Relaxed crystal structures

Co2Ir (Pnma), relaxed in PBE:
{"group": "Pnma", "cell": {"a": 4.519, "b": 4.166, "c": 7.752}, "sites": [["Co", "4c", 0.3389, 0.25, -0.0025], ["Co", "4c", 0.3301, 0.25, 0.6669], ["Ir", "4c", 0.3382, 0.25, 0.3354]]}
